Relaxed structures from a DFT study of these cases:
- MoCl5 adsorbed on a full inhibitor layer of (dimethylamino)trimethylsilane (bound by SiMe3(NMe2) → SiC5H14N* + ½ H2; 2.0 per nm²) on bare Co(0001)
- the reaction MoCl5 → MoCl4* + Cl* at a full inhibitor layer of (dimethylamino)trimethylsilane (bound by SiMe3(NMe2) → SiC5H14N* + ½ H2; 2.0 per nm²) on bare Co(0001)
- MoCl5 adsorbed on a full inhibitor layer of (dimethylamino)trimethylsilane (bound by SiMe3(NMe2) → SiC5H14N* + ½ H2; 2.0 per nm²), less one molecule per cell, on bare Co(0001)
- the reaction MoCl5 → MoCl4* + Cl* at a full inhibitor layer of (dimethylamino)trimethylsilane (bound by SiMe3(NMe2) → SiC5H14N* + ½ H2; 2.0 per nm²), less one molecule per cell, on bare Co(0001)

They can include metastable forms and reference structures, such as a clean host or a free molecule. Learned potentials proposed many of the starting structures, and made any amorphous part.

A slab (C10Cl5Co112H28MoN2Si2, net moment 203.6 μB), relaxed in r2SCAN+rVV10 with the first 56 atoms held:
160
Lattice="13.0347 0 0 -6.5174 11.2884 0 0 0 25" pbc="T T F"
Co 3.724 0.537 6
Co 10.242 0.537 6
Co -0.466 1.344 6
Co 6.052 1.344 6
Co 1.862 2.15 6
Co 8.38 2.15 6
Co 4.19 2.957 6
Co 10.707 2.957 6
Co 0 3.763 6
Co 6.517 3.763 6
Co 2.328 4.569 6
Co 8.845 4.569 6
Co -1.862 5.375 6
Co 4.655 5.375 6
Co 0.465 6.182 6
Co 6.983 6.182 6
Co -3.724 6.988 6
Co 2.793 6.988 6
Co -1.397 7.794 6
Co 5.121 7.794 6
Co 0.931 8.601 6
Co 7.448 8.601 6
Co -3.259 9.407 6
Co 3.259 9.407 6
Co -0.931 10.213 6
Co 5.586 10.213 6
Co -5.121 11.02 6
Co 1.397 11.02 6
Co 5.121 0.269 8.001
Co 11.638 0.269 8.001
Co 0.931 1.075 8.001
Co 7.448 1.075 8.001
Co 3.259 1.881 8.001
Co 9.776 1.881 8.001
Co -0.931 2.688 8.001
Co 5.586 2.688 8.001
Co 1.397 3.494 8.001
Co 7.914 3.494 8.001
Co 3.724 4.3 8.001
Co 10.242 4.3 8.001
Co -0.465 5.107 8.001
Co 6.052 5.107 8.001
Co 1.862 5.913 8.001
Co 8.38 5.913 8.001
Co -2.328 6.719 8.001
Co 4.19 6.719 8.001
Co 0 7.526 8.001
Co 6.517 7.526 8.001
Co -4.19 8.332 8.001
Co 2.328 8.332 8.001
Co -1.862 9.138 8.001
Co 4.655 9.138 8.001
Co 0.466 9.945 8.001
Co 6.983 9.945 8.001
Co -3.724 10.751 8.001
Co 2.793 10.751 8.001
Co 10.248 0.556 10.029
Co -0.46 1.364 10.047
Co 8.377 2.164 10.03
Co 8.854 4.579 10.042
Co -3.719 6.993 10.033
Co -1.376 7.807 10.031
Co 7.454 8.601 10.041
Co -5.108 11.028 10.042
Co 1.413 11.025 10.023
Co 3.745 0.543 10.09
Co 6.033 1.328 10.074
Co 1.876 2.164 10.069
Co 4.183 2.975 10.07
Co 10.724 2.968 10.052
Co 0.012 3.773 10.11
Co 6.516 3.782 10.053
Co 2.326 4.573 10.099
Co -1.844 5.379 10.053
Co 4.657 5.389 10.103
Co 0.473 6.185 10.084
Co 6.975 6.185 10.057
Co 2.794 6.985 10.09
Co 5.113 7.815 10.107
Co 0.961 8.606 10.051
Co -3.256 9.421 10.051
Co 3.297 9.414 10.102
Co -0.929 10.241 10.077
Co 5.581 10.195 10.078
Co 11.638 0.276 11.926
Co 0.915 1.06 11.936
Co 7.465 1.093 11.936
Co 9.789 1.918 11.945
Co 5.623 2.685 11.932
Co -2.356 6.726 11.932
Co -4.188 8.34 11.946
Co -1.856 9.109 11.938
Co 0.487 9.958 11.943
Co 2.784 10.821 11.935
Co 3.286 1.874 12.011
Co 7.932 3.499 11.96
Co 10.229 4.311 11.963
Co -0.514 5.141 12.035
Co 6.073 5.107 12.044
Co 8.381 5.913 11.961
Co 4.197 6.758 12.045
Co 6.551 7.536 11.971
Co 0.013 7.587 11.979
Co 2.38 8.368 12.016
Co 6.994 9.947 11.955
Co -3.72 10.743 12.01
Co -0.937 2.695 12.055
Co 1.418 3.452 12.087
Co 3.711 4.28 12.069
Co 1.864 5.908 12.051
Co 5.147 0.219 12.211
Co 4.684 9.18 12.306
C 3.687 0.565 13.71
Cl 0.368 6.322 13.932
C 3.682 8.343 13.898
H 2.788 10.765 14.048
H -3.563 11.079 14.017
H 3.29 1.533 14.07
Cl 4.757 5.033 14.094
H -2.089 8.256 14.124
H 2.609 8.451 14.138
H 5.477 2.356 14.187
Cl 0.268 3.05 14.182
N 5.005 0.288 14.273
H 4.031 7.409 14.335
H 7.107 7.521 14.292
N 4.461 9.48 14.338
Mo 2.248 4.558 14.53
H -5.768 10.856 14.464
H 0.778 9.601 14.627
H 10.77 0.273 14.666
H 6.807 1.298 14.704
C 3.655 10.65 14.721
C 5.732 1.473 14.783
H -3.508 8.982 14.895
C -2.446 8.768 15.029
C 6.7 7.649 15.304
H 6.098 6.774 15.55
Si -1.419 10.242 15.5
C -6.155 10.715 15.481
Si 5.769 9.227 15.578
C 0.373 9.784 15.629
H 3.249 10.528 15.73
H -0.127 0.357 15.774
H 5.457 1.708 15.814
H -2.35 8.043 15.846
Cl 2.978 2.878 16.015
H 7.558 7.659 15.984
H -5.299 10.577 16.149
H 0.961 10.574 16.1
H 0.509 8.867 16.207
Cl 2.487 6.143 16.293
H 3.465 0.134 16.947
C -2.096 10.916 17.102
H 4.098 8.399 17.204
C 4.923 9.116 17.237
H 5.089 0.337 17.592
H 4.545 10.074 17.596
H -2.262 10.088 17.797
H 5.64 8.75 17.977

A slab (C10Cl5Co112H28MoN2Si2, net moment 202.5 μB), relaxed in r2SCAN+rVV10 with the first 56 atoms held:
160
Lattice="13.0347 0 0 -6.5174 11.2884 0 0 0 25" pbc="T T F"
Co 3.724 0.537 6
Co 10.242 0.537 6
Co -0.466 1.344 6
Co 6.052 1.344 6
Co 1.862 2.15 6
Co 8.38 2.15 6
Co 4.19 2.957 6
Co 10.707 2.957 6
Co 0 3.763 6
Co 6.517 3.763 6
Co 2.328 4.569 6
Co 8.845 4.569 6
Co -1.862 5.375 6
Co 4.655 5.375 6
Co 0.465 6.182 6
Co 6.983 6.182 6
Co -3.724 6.988 6
Co 2.793 6.988 6
Co -1.397 7.794 6
Co 5.121 7.794 6
Co 0.931 8.601 6
Co 7.448 8.601 6
Co -3.259 9.407 6
Co 3.259 9.407 6
Co -0.931 10.213 6
Co 5.586 10.213 6
Co -5.121 11.02 6
Co 1.397 11.02 6
Co 5.121 0.269 8.001
Co 11.638 0.269 8.001
Co 0.931 1.075 8.001
Co 7.448 1.075 8.001
Co 3.259 1.881 8.001
Co 9.776 1.881 8.001
Co -0.931 2.688 8.001
Co 5.586 2.688 8.001
Co 1.397 3.494 8.001
Co 7.914 3.494 8.001
Co 3.724 4.3 8.001
Co 10.242 4.3 8.001
Co -0.465 5.107 8.001
Co 6.052 5.107 8.001
Co 1.862 5.913 8.001
Co 8.38 5.913 8.001
Co -2.328 6.719 8.001
Co 4.19 6.719 8.001
Co 0 7.526 8.001
Co 6.517 7.526 8.001
Co -4.19 8.332 8.001
Co 2.328 8.332 8.001
Co -1.862 9.138 8.001
Co 4.655 9.138 8.001
Co 0.466 9.945 8.001
Co 6.983 9.945 8.001
Co -3.724 10.751 8.001
Co 2.793 10.751 8.001
Co 10.245 0.552 10.042
Co 1.873 2.161 10.039
Co 4.189 2.963 10.049
Co 2.331 4.578 10.031
Co 8.835 4.572 10.035
Co 4.663 5.403 10.041
Co 0.951 8.615 10.05
Co 7.468 8.603 10.049
Co -5.108 11.028 10.046
Co 1.405 11.032 10.033
Co 3.743 0.548 10.103
Co 6.041 1.329 10.107
Co -0.46 1.362 10.06
Co 8.384 2.16 10.078
Co 10.734 2.947 10.053
Co -0.021 3.77 10.089
Co 6.528 3.757 10.056
Co -1.837 5.395 10.054
Co 0.469 6.192 10.054
Co 7.007 6.185 10.055
Co -3.711 6.982 10.083
Co 2.802 7.001 10.068
Co -1.393 7.814 10.054
Co 5.127 7.814 10.096
Co -3.256 9.423 10.071
Co 3.293 9.405 10.096
Co 5.58 10.194 10.076
Co -0.939 10.255 10.089
Co 11.647 0.255 11.937
Co 0.912 1.081 11.933
Co 1.407 3.507 11.942
Co 3.732 4.328 11.942
Co 10.248 4.298 11.905
Co 6.047 5.129 11.947
Co 1.875 5.899 11.935
Co 2.796 10.763 11.923
Co 7.432 1.038 12.007
Co 3.229 1.909 12.006
Co 9.801 1.879 12.008
Co 5.573 2.738 11.95
Co 7.914 3.516 12.049
Co -2.319 6.733 12.018
Co 4.192 6.739 12.023
Co 6.555 7.517 11.951
Co 0.013 7.552 11.961
Co 2.338 8.342 12.029
Co -4.179 8.362 11.984
Co -1.834 9.153 11.969
Co 7.001 9.944 11.958
Co 0.468 9.954 11.953
Co -3.715 10.769 12.03
Co -0.926 2.692 12.125
Co -0.434 5.155 12.051
Co 8.39 5.873 12.053
Co 5.12 0.312 12.293
Co 4.7 9.134 12.266
C 3.513 0.712 13.75
C 3.608 8.074 13.752
Cl 8.387 2.023 13.875
H 2.969 1.651 14.002
H 5.167 2.812 14.049
Cl -3.559 6.618 14.049
Mo -2.123 4.467 14.124
H 3.914 7.065 14.085
H 2.543 8.209 14.053
H 2.955 10.585 14.082
H -3.637 11.18 14.132
H 6.512 6.597 14.278
N 4.46 9.112 14.328
N 4.845 0.72 14.367
Cl -0.137 5.765 14.354
H -1.505 8.73 14.362
H -5.365 9.633 14.444
Cl -0.813 2.438 14.48
C 3.718 10.287 14.814
C 5.191 2.066 14.862
H 0.915 10.335 14.948
H -3.092 9.164 15.013
H 4.392 11.133 14.953
C -2.024 9.16 15.228
H 6.192 2.07 15.286
C 6.202 6.848 15.3
C 7.129 9.81 15.383
H -6.236 10.853 15.388
Si 5.711 8.621 15.542
H 4.465 2.4 15.612
H 5.394 6.164 15.575
H 3.195 10.069 15.75
Si -1.349 10.815 15.679
H 7.055 6.626 15.947
C 0.486 10.682 15.892
Cl 9.731 4.107 16.121
H -1.865 8.466 16.06
H 7.504 0.322 16.17
H -5.204 9.67 16.21
H 0.705 9.933 16.659
H 3.266 0.402 17.019
C 4.312 0.153 17.219
C 4.936 8.767 17.238
H 3.987 8.227 17.293
H 4.761 9.799 17.545
H 4.793 1.036 17.644
H 5.609 8.313 17.97
H -2.196 10.661 17.984
